Relaxed structures from a DFT study of the Σ25 (534)[11-2] symmetric tilt grain boundary in bcc W

They can include metastable forms and reference structures, such as a clean host or a free molecule. Learned potentials proposed many of the starting structures, and made any amorphous part.

One form of the boundary (W56), relaxed in r2SCAN:
{"group": "P2_1", "cell": {"a": 5.255, "b": 25.61, "c": 6.907, "beta": 101.98}, "sites": [["W", "2a", 0.017, 0.7242, 0.2299], ["W", "2a", 0.027, 0.9214, 0.9595], ["W", "2a", 0.0454, 0.1161, 0.6953], ["W", "2a", 0.0553, 0.525, 0.0021], ["W", "2a", 0.0718, 0.3321, 0.7371], ["W", "2a", 0.1082, 0.8192, 0.9208], ["W", "2a", 0.1254, 0.009, 0.6581], ["W", "2a", 0.1369, 0.6252, 0.961], ["W", "2a", 0.1536, 0.4386, 0.7007], ["W", "2a", 0.1811, 0.2379, 0.4415], ["W", "2a", 0.1819, 0.7211, 0.889], ["W", "2a", 0.2059, 0.9031, 0.6169], ["W", "2a", 0.2269, 0.0986, 0.3665], ["W", "2a", 0.234, 0.5444, 0.6579], ["W", "2a", 0.2544, 0.3506, 0.4043], ["W", "2a", 0.281, 0.7964, 0.5718], ["W", "2a", 0.3064, 0.9914, 0.321], ["W", "2a", 0.315, 0.6539, 0.6055], ["W", "2a", 0.3261, 0.1733, 0.065], ["W", "2a", 0.3338, 0.4562, 0.3624], ["W", "2a", 0.3507, 0.2711, 0.1045], ["W", "2a", 0.3874, 0.8855, 0.2803], ["W", "2a", 0.4038, 0.0757, 0.0201], ["W", "2a", 0.4151, 0.5621, 0.3226], ["W", "2a", 0.4324, 0.3703, 0.0609], ["W", "2a", 0.4763, 0.7795, 0.2443], ["W", "2a", 0.4853, 0.9733, 0.9782], ["W", "2a", 0.492, 0.6685, 0.273]]}

The cleaved cell (W56), relaxed in r2SCAN:
56
Lattice="5.1749 -4.574 0 2.5875 4.574 0 0 0 38.6101" pbc="T T F"
W 5.053 -3.235 7.117
W 1.141 -1.009 7.487
W 5.063 1.195 7.868
W 6.328 -1.178 8.244
W 2.456 1.036 8.616
W 3.73 -1.313 9.008
W 5.043 -3.705 9.559
W 3.741 3.071 9.982
W 5.038 0.689 10.418
W 6.328 -1.693 10.877
W 2.459 0.501 11.329
W 3.74 -1.878 11.771
W 5.044 -4.262 12.244
W 3.752 2.503 12.693
W 5.041 0.127 13.144
W 6.33 -2.254 13.56
W 2.471 -0.065 14.034
W 3.748 -2.435 14.484
W 2.453 4.335 14.889
W 3.769 1.947 15.385
W 5.04 -0.42 15.834
W 1.167 1.762 16.184
W 2.503 -0.63 16.76
W 3.732 -2.967 17.216
W 2.456 3.773 17.459
W 3.833 1.335 18.185
W 5.09 -0.997 18.569
W 1.195 1.192 18.683
W 2.688 3.237 19.917
W 6.532 0.981 19.991
W 2.752 -1.176 20.343
W 1.431 1.152 21.191
W 5.257 -1.035 21.418
W 4.066 1.351 21.849
W 2.707 3.74 22.43
W 3.988 -3.022 22.763
W 2.738 -0.662 23.23
W 1.425 1.72 23.736
W 5.296 -0.472 24.124
W 4.024 1.897 24.57
W 2.712 4.277 25.045
W 4.013 -2.49 25.469
W 2.721 -0.113 25.917
W 1.423 2.273 26.368
W 5.3 0.081 26.834
W 4.018 2.459 27.279
W 5.297 -4.311 27.735
W 4.009 -1.927 28.192
W 2.713 0.454 28.627
W 6.602 -1.749 29.053
W 5.288 0.646 29.604
W 4.015 2.993 29.997
W 5.299 -3.795 30.367
W 4.035 -1.424 30.742
W 2.699 0.946 31.122
W 6.609 -1.282 31.493
